Relaxed crystal structures

NiMnI4 (R-3m), relaxed in r2SCAN+rVV10:
{"group": "R-3m", "cell": {"a": 4.014, "c": 40.324}, "sites": [["Ni", "3a", 0, 0, 0], ["Mn", "3b", 0, 0, 0.5], ["I", "6c", 0, 0, 0.2088], ["I", "6c", 0, 0, 0.3707]]}

NiI4 (C2/m), relaxed in r2SCAN+rVV10:
{"group": "C2/m", "cell": {"a": 6.982, "b": 4.059, "c": 11.819, "beta": 93.74}, "sites": [["Ni", "2a", 0, 0, 0], ["I", "4i", 0.0894, 0, 0.6046], ["I", "4i", 0.3193, 0, 0.8734]]}

NiMn2I2 (P-3m1), relaxed in r2SCAN+rVV10:
{"group": "P-3m1", "cell": {"a": 3.82, "c": 9.389}, "sites": [["Ni", "1a", 0, 0, 0], ["Mn", "2d", "1/3", "2/3", 0.1254], ["I", "2d", "2/3", "1/3", 0.3139]]}

NiI (F-43m), relaxed in r2SCAN+rVV10:
{"group": "F-43m", "cell": {"a": 5.787}, "sites": [["Ni", "4a", 0, 0, 0], ["I", "4c", 0.25, 0.25, 0.25]]}

NiMnI2 (P3m1), relaxed in r2SCAN+rVV10:
{"group": "P3m1", "cell": {"a": 4.102, "c": 7.042}, "sites": [["Mn", "1a", 0, 0, 0], ["I", "1b", "1/3", "2/3", 0.232], ["I", "1c", "2/3", "1/3", 0.7142], ["Ni", "1b", "1/3", "2/3", 0.8712]]}

MgNiI2 (P3m1), relaxed in r2SCAN+rVV10:
{"group": "P3m1", "cell": {"a": 4.171, "c": 6.99}, "sites": [["Mg", "1a", 0, 0, 0], ["I", "1b", "1/3", "2/3", 0.2336], ["I", "1c", "2/3", "1/3", 0.7188], ["Ni", "1b", "1/3", "2/3", 0.8694]]}

NiMnI2 (R3m), relaxed in r2SCAN+rVV10:
{"group": "R3m", "cell": {"a": 4.103, "c": 21.063}, "sites": [["Mn", "3a", 0, 0, 0], ["I", "3a", 0, 0, 0.7443], ["I", "3a", 0, 0, 0.238], ["Ni", "3a", 0, 0, 0.6236]]}

Ni2MnI2 (P-3m1), relaxed in r2SCAN+rVV10:
{"group": "P-3m1", "cell": {"a": 4.155, "c": 7.204}, "sites": [["Mn", "1a", 0, 0, 0], ["I", "2d", "1/3", "2/3", 0.2745], ["Ni", "2d", "1/3", "2/3", 0.9165]]}

NiMnI2 (R3m), relaxed in r2SCAN+rVV10:
{"group": "R3m", "cell": {"a": 4.097, "c": 22.918}, "sites": [["Mn", "3a", 0, 0, 0], ["I", "3a", 0, 0, 0.4047], ["I", "3a", 0, 0, 0.5786], ["Ni", "3a", 0, 0, 0.2938]]}

NiMnI2 (R3m), relaxed in r2SCAN:
{"group": "R3m", "cell": {"a": 4.128, "c": 23.868}, "sites": [["Mn", "3a", 0, 0, 0], ["I", "3a", 0, 0, 0.402], ["I", "3a", 0, 0, 0.5823], ["Ni", "3a", 0, 0, 0.2957]]}

NiMnI2 (R3m), relaxed in r2SCAN+rVV10:
{"group": "R3m", "cell": {"a": 4.267, "c": 19.551}, "sites": [["Mn", "3a", 0, 0, 0], ["Ni", "3a", 0, 0, 0.1199], ["I", "3a", 0, 0, 0.2574], ["I", "3a", 0, 0, 0.7625]]}

NiMnI2 (P-4m2), relaxed in r2SCAN+rVV10:
{"group": "P-4m2", "cell": {"a": 3.917, "c": 6.677}, "sites": [["Mn", "1a", 0, 0, 0], ["Ni", "1b", 0.5, 0.5, 0], ["I", "2g", 0, 0.5, 0.2731]]}
